Relaxed surfaces of Ba3In2Sn3 (Cmcm)

Miller indices refer to the conventional cell with roughly a = 5.1 Å, b = 13.1 Å, c = 17.0 Å. A slab's termination, or an adsorbate's site, needn't be the most stable one. Unless it was free, the lattice is the bulk crystal's, which may come from another functional.

A (041) slab (24 Ba, 16 In and 24 Sn atoms), relaxed in r2SCAN+rVV10 with the first 31 atoms held:
64
Lattice="5.0028 0 0 2.5014 34.2109 0 0 0 30.4069" pbc="T T F"
Sn 2.501 5.708 12.464
In 5.003 11.701 12.652
Sn 5.003 19.419 12.89
Sn 2.501 0.804 13.35
In 2.501 8.522 13.587
Sn 5.003 14.515 13.776
Ba 2.501 17.06 14.199
Ba 2.501 25.637 14.324
Ba 5.003 31.725 14.311
In 2.501 3.519 14.56
Sn 5.003 28.314 14.653
Sn 5.003 9.638 14.792
In 5.003 0.222 14.885
Ba 5.003 6.227 15.134
Ba 2.501 12.315 15.121
Ba 2.501 20.892 15.247
Sn 5.003 23.437 15.67
In 2.501 29.43 15.858
Sn 5.003 2.937 16.095
Sn 5.003 18.533 16.556
In 5.003 26.251 16.793
Sn 2.501 32.244 16.981
Ba 2.501 0.578 17.404
Ba 2.501 9.155 17.53
Ba 5.003 15.243 17.517
In 5.003 21.248 17.766
Sn 5.003 11.833 17.859
Sn 2.501 27.367 17.998
In 2.501 17.951 18.091
Ba 2.501 23.956 18.34
Ba 5.003 30.044 18.327
Ba 2.501 30.366 8.044
Ba 5.003 24.455 8.051
Sn 2.501 26.982 8.202
Ba 5.003 19.589 8.967
Sn 2.501 22.197 9.378
In 5.003 28.054 9.469
Sn 2.501 17.308 10.087
Sn 5.003 30.946 10.401
In 2.501 25.011 10.468
Ba 2.501 14.012 11.135
Ba 5.003 8.061 11.179
Ba 2.501 33.284 11.185
Sn 2.501 10.582 11.414
In 2.501 19.991 11.403
In 5.003 16.727 11.632
Sn 5.003 26.086 11.696
Ba 2.501 28.735 11.918
Ba 5.003 22.694 12
Ba 5.003 3.258 12.107
Ba 2.501 4.549 18.409
Sn 5.003 7.019 18.952
In 2.501 12.949 19.026
Sn 2.501 20.66 19.333
Sn 5.003 2.057 19.555
In 5.003 9.836 20.045
Sn 2.501 15.757 20.118
Ba 5.003 18.406 20.5
In 2.501 1.982 21.126
In 5.003 4.746 21.057
Sn 2.501 10.963 21.249
Ba 5.003 13.469 21.455
Ba 2.501 7.512 21.566
Sn 2.501 4.329 22.713
